Relaxed structures: P3121 Se(10-10) on P63mc CdS(10-10)

4 cells of Se(10-10) on 3 of CdS(10-10), with [1-210] along [1-210]; the film is strained by +0.8% and −3.8% in the plane and +1.3% along its normal. The learned potential PET-MAD placed the film on the substrate, for up to three pairs of terminations. DFT then relaxed up to 6 Å on each side of the interface, with the rest of the substrate held and the rest of the film rigid, and the same atoms of each slab alone.

The interface (Cd36S36Se72), relaxed in r2SCAN+rVV10:
144
Lattice="4.1492 0 0 0 20.2823 0 0 0 56" pbc="T T F"
S 2.075 4.019 6.668
S 2.075 10.78 6.668
S 2.075 17.541 6.668
Cd 2.078 6.305 7.42
Cd 2.078 13.066 7.42
Cd 2.078 19.826 7.42
Cd 0 3.365 7.908
Cd 0 10.125 7.908
Cd 0 16.886 7.908
S 0.002 0.775 8.057
S 0.002 7.536 8.057
S 0.002 14.296 8.057
S 0 4.176 10.373
S 0 10.937 10.373
S 0 17.698 10.373
Cd 0 6.713 10.476
Cd 0 13.474 10.476
Cd 0 20.235 10.476
S 2.075 0.842 11.6
Cd 2.075 3.383 11.6
S 2.075 7.603 11.6
Cd 2.075 10.144 11.6
S 2.075 14.364 11.6
Cd 2.075 16.905 11.6
Cd 2.075 0.003 13.996
S 2.075 4.223 13.996
Cd 2.075 6.763 13.996
S 2.075 10.984 13.996
Cd 2.075 13.524 13.996
S 2.075 17.744 13.996
S 0 0.842 15.193
Cd 0 3.383 15.193
S 0 7.603 15.193
Cd 0 10.144 15.193
S 0 14.364 15.193
Cd 0 16.905 15.193
Cd 0 0.003 17.589
S 0 4.223 17.589
Cd 0 6.763 17.589
S 0 10.984 17.589
Cd 0 13.524 17.589
S 0 17.744 17.589
S 2.075 0.842 18.787
Cd 2.075 3.383 18.787
S 2.075 7.603 18.787
Cd 2.075 10.144 18.787
S 2.075 14.364 18.787
Cd 2.075 16.905 18.787
Cd 2.075 0.003 21.182
S 2.075 4.223 21.182
Cd 2.075 6.763 21.182
S 2.075 10.984 21.182
Cd 2.075 13.524 21.182
S 2.075 17.744 21.182
Cd 4.148 3.334 22.325
Cd 0 16.876 22.334
S 0 0.807 22.392
S 0.003 7.609 22.357
Cd 0.002 10.157 22.367
S 0.003 14.341 22.361
Cd 0.083 6.68 24.738
S 0.049 17.753 24.726
Cd 0.005 0.043 24.848
S 4.079 4.125 24.753
S 0.059 10.993 24.808
Cd 0.092 13.62 24.809
Cd 2.132 9.749 25.45
Cd 1.997 3.028 25.626
Cd 2.136 16.733 25.687
S 2.156 7.372 25.939
S 2.165 14.32 26.006
S 2.08 0.634 26.122
Se 0.933 18.286 28.099
Se 0.745 13.011 28.38
Se 1.421 3.086 28.585
Se 1.097 8.261 28.697
Se 3.754 16.546 29.033
Se 4.097 1.305 29.277
Se 3.854 6.416 29.291
Se 3.456 11.412 29.426
Se 1.001 14.803 29.916
Se 1.328 19.804 29.949
Se 1.146 4.781 30.252
Se 0.797 9.838 30.449
Se 3.216 2.92 32.275
Se 3.125 7.98 32.276
Se 3.157 13.068 32.285
Se 3.233 18.118 32.303
Se 1.771 1.191 33.084
Se 1.771 16.417 33.123
Se 1.72 6.271 33.2
Se 1.757 11.373 33.235
Se 3.21 4.574 34.001
Se 3.21 9.644 34.001
Se 3.21 14.715 34.001
Se 3.21 19.785 34.001
Se 1.139 2.897 36.078
Se 1.139 7.968 36.078
Se 1.139 13.038 36.078
Se 1.139 18.109 36.078
Se 3.829 1.204 36.936
Se 3.829 6.274 36.936
Se 3.829 11.345 36.936
Se 3.829 16.416 36.936
Se 1.135 4.574 37.783
Se 1.135 9.644 37.783
Se 1.135 14.715 37.783
Se 1.135 19.785 37.783
Se 3.213 2.897 39.86
Se 3.213 7.968 39.86
Se 3.213 13.038 39.86
Se 3.213 18.109 39.86
Se 1.754 1.204 40.718
Se 1.754 6.274 40.718
Se 1.754 11.345 40.718
Se 1.754 16.416 40.718
Se 3.21 4.574 41.566
Se 3.21 9.644 41.566
Se 3.21 14.715 41.566
Se 3.21 19.785 41.566
Se 1.139 2.897 43.642
Se 1.139 7.968 43.642
Se 1.139 13.038 43.642
Se 1.139 18.109 43.642
Se 3.829 1.204 44.501
Se 3.829 6.274 44.501
Se 3.829 11.345 44.501
Se 3.829 16.416 44.501
Se 1.099 4.56 45.345
Se 1.099 9.63 45.345
Se 1.099 14.701 45.345
Se 1.099 19.772 45.345
Se 3.151 2.751 47.565
Se 3.151 7.822 47.565
Se 3.151 12.892 47.565
Se 3.151 17.963 47.565
Se 1.734 1.064 48.486
Se 1.734 6.135 48.486
Se 1.734 11.205 48.486
Se 1.734 16.276 48.486
Se 3.135 4.411 49.272
Se 3.135 9.482 49.272
Se 3.135 14.553 49.272
Se 3.135 19.623 49.272

The strained slab of P3121 Se(10-10) alone (Se72), relaxed in r2SCAN+rVV10:
72
Lattice="4.1492 0 0 0 20.2823 0 0 0 34.56" pbc="T T F"
Se 1.122 3.028 6.869
Se 1.121 8.101 6.87
Se 1.121 13.171 6.869
Se 1.123 18.24 6.867
Se 3.854 1.309 7.697
Se 3.853 6.382 7.698
Se 3.853 11.454 7.7
Se 3.854 16.523 7.698
Se 1.141 4.67 8.576
Se 1.14 9.742 8.578
Se 1.14 14.812 8.578
Se 1.141 19.88 8.577
Se 3.234 2.881 10.741
Se 3.234 7.951 10.741
Se 3.234 13.021 10.742
Se 3.235 18.092 10.741
Se 1.795 1.175 11.606
Se 1.794 6.245 11.605
Se 1.794 11.316 11.605
Se 1.795 16.387 11.606
Se 3.247 4.536 12.459
Se 3.247 9.606 12.459
Se 3.247 14.677 12.459
Se 3.247 19.747 12.459
Se 1.176 2.859 14.536
Se 1.176 7.93 14.536
Se 1.176 13.001 14.536
Se 1.176 18.071 14.536
Se 3.866 1.166 15.394
Se 3.866 6.237 15.394
Se 3.866 11.307 15.394
Se 3.866 16.378 15.394
Se 1.173 4.536 16.241
Se 1.173 9.606 16.241
Se 1.173 14.677 16.241
Se 1.173 19.747 16.241
Se 3.251 2.859 18.318
Se 3.251 7.93 18.318
Se 3.251 13.001 18.318
Se 3.251 18.071 18.318
Se 1.792 1.166 19.176
Se 1.792 6.237 19.176
Se 1.792 11.307 19.176
Se 1.792 16.378 19.176
Se 3.247 4.536 20.024
Se 3.247 9.606 20.024
Se 3.247 14.677 20.024
Se 3.247 19.747 20.024
Se 1.176 2.859 22.101
Se 1.176 7.93 22.101
Se 1.176 13.001 22.101
Se 1.176 18.071 22.101
Se 3.866 1.166 22.959
Se 3.866 6.237 22.959
Se 3.866 11.307 22.959
Se 3.866 16.378 22.959
Se 1.136 4.522 23.803
Se 1.136 9.593 23.803
Se 1.136 14.663 23.803
Se 1.136 19.734 23.803
Se 3.189 2.713 26.023
Se 3.189 7.784 26.023
Se 3.189 12.854 26.023
Se 3.189 17.925 26.023
Se 1.772 1.026 26.945
Se 1.772 6.097 26.945
Se 1.772 11.168 26.945
Se 1.772 16.238 26.945
Se 3.173 4.373 27.73
Se 3.173 9.444 27.73
Se 3.173 14.515 27.73
Se 3.173 19.585 27.73
